Relaxed crystal structures

NiAl2 (Fm-3m), relaxed in PBEsol:
{"group": "Fm-3m", "cell": {"a": 5.631}, "sites": [["Ni", "4a", 0, 0, 0], ["Al", "8c", 0.25, 0.25, 0.25]]}
